Relaxed structures from a DFT study of 4H-SiC (P63mc) with Ga on 2.78% of the C sites (1.3×10²¹ cm⁻³); periodic array of neutral dopants, site beside 4 Si (hexagonal), at the undoped r2SCAN lattice

They can include metastable forms, forms that only their symmetry keeps from distorting, and reference structures, such as a clean host or a free molecule. Many lattices were held, and may come from another functional.

A doped cell (35 C, 1 Ga and 36 Si atoms, net moment 0.8 μB), relaxed in r2SCAN on the undoped crystal's lattice:
72
Lattice="9.2335 0 0 -4.6167 7.9964 0 0 0 10.0772" pbc="T T T"
Si 4.617 2.665 0.013
Si 0 5.331 -0.001
Ga 0 0 1.832
C 3.119 0.007 1.885
C 6.115 0.007 1.885
C 1.566 2.697 1.885
C 4.617 2.665 1.902
C 7.668 2.697 1.885
C 0 5.331 1.887
C 3.064 5.292 1.885
C 6.17 5.292 1.885
Si 3.079 1.778 2.532
Si 6.154 1.778 2.532
Si -1.541 4.441 2.516
Si 1.541 4.441 2.516
Si 4.617 4.441 2.532
Si 0 7.11 2.516
Si 0 2.009 2.633
Si -2.877 6.992 2.633
Si 2.877 6.992 2.633
C 3.074 1.775 4.426
C 6.159 1.775 4.426
C -1.537 4.444 4.406
C 1.537 4.444 4.406
C 4.617 4.447 4.426
C 0 7.105 4.406
C 0 1.826 4.487
C -3.035 7.083 4.487
C 3.035 7.083 4.487
Si 0 0 5.01
Si 4.617 2.665 5.046
Si 0 5.331 5.038
Si -1.549 2.686 5.063
Si 1.549 2.686 5.063
Si -3.065 5.312 5.063
Si 3.065 5.312 5.063
Si -1.517 7.995 5.063
Si 1.517 7.995 5.063
C 0 0 6.906
C -1.548 2.684 6.927
C 1.548 2.684 6.927
C 4.617 2.665 6.934
C -3.066 5.314 6.927
C 0 5.331 6.928
C 3.066 5.314 6.927
C -1.519 7.995 6.927
C 1.519 7.995 6.927
Si 1.564 0.903 7.507
Si 7.669 0.903 7.507
Si 4.617 6.19 7.507
Si 4.617 0.894 7.576
Si 0 3.555 7.559
Si 3.082 3.551 7.576
Si 6.151 3.551 7.576
Si -1.538 6.219 7.559
Si 1.538 6.219 7.559
C 1.582 0.913 9.365
C 7.652 0.913 9.365
C 4.617 6.17 9.365
C 4.617 0.89 9.464
C 0 3.553 9.454
C 3.079 3.553 9.464
C 6.154 3.553 9.464
C -1.539 6.22 9.454
C 1.539 6.22 9.454
Si 0 0 9.775
Si 3.072 0.002 10.068
Si 6.161 0.002 10.068
Si 1.538 2.66 10.068
Si 7.696 2.66 10.068
Si 3.082 5.335 10.068
Si 6.151 5.335 10.068

A doped cell (35 C, 1 Ga and 36 Si atoms, net moment 0.8 μB), relaxed in r2SCAN on the undoped crystal's lattice:
72
Lattice="9.2335 0 0 -4.6167 7.9964 0 0 0 10.0772" pbc="T T T"
Si 3.078 0.005 0.01
Si -1.539 2.665 0.001
Si 1.542 2.664 0.01
Si 4.613 2.664 0.01
Si -3.079 5.332 0.002
Si 0.001 5.332 0.002
C 0.043 0.025 1.798
C 6.113 0.025 1.798
C 3.078 5.281 1.798
C 3.078 0.001 1.89
C 1.539 2.666 1.89
C 4.617 2.666 1.89
C 7.694 2.663 1.893
C 0.002 5.333 1.893
C 6.153 5.333 1.894
Si 3.078 7.108 2.219
Si 0.005 1.769 2.507
Si 3.078 1.778 2.516
Si 6.151 1.769 2.507
Si -1.539 4.443 2.522
Si 1.549 4.443 2.507
Si 4.607 4.443 2.508
Si -3.083 7.117 2.508
Si 0.005 7.117 2.507
C 0.02 1.814 4.408
C 3.078 1.778 4.414
C 6.135 1.815 4.407
C -1.539 4.443 4.414
C 1.517 4.407 4.408
C 4.639 4.407 4.408
C -3.036 7.108 4.408
C -0.043 7.108 4.408
Ga 3.076 7.108 4.366
Si 3.078 0.004 5.04
Si -1.539 2.666 5.035
Si 1.541 2.664 5.039
Si 4.614 2.665 5.039
Si -3.077 5.331 5.036
Si -0.001 5.331 5.035
Si 0.203 0.118 5.157
Si 5.951 0.119 5.158
Si 3.078 5.096 5.158
C 3.078 0.002 6.927
C -1.539 2.667 6.921
C 1.54 2.665 6.927
C 4.615 2.665 6.927
C -3.077 5.331 6.922
C -0.001 5.331 6.921
C 0.038 0.023 7.005
C 6.116 0.023 7.006
C 3.077 5.287 7.005
Si 1.566 0.905 7.592
Si 4.589 0.905 7.593
Si 7.694 0.899 7.563
Si 3.078 3.523 7.593
Si 0.001 3.554 7.559
Si 6.154 3.554 7.559
Si -1.539 6.222 7.559
Si 1.53 6.215 7.563
Si 4.625 6.215 7.563
C 7.695 0.895 9.443
C 1.534 6.217 9.443
C 4.622 6.217 9.443
C 1.566 0.905 9.452
C 4.59 0.905 9.452
C 3.078 3.523 9.452
C 0.002 3.554 9.455
C 6.154 3.554 9.455
C -1.539 6.222 9.455
Si 0.026 0.015 10.026
Si 6.13 0.015 10.026
Si 3.078 5.302 10.026
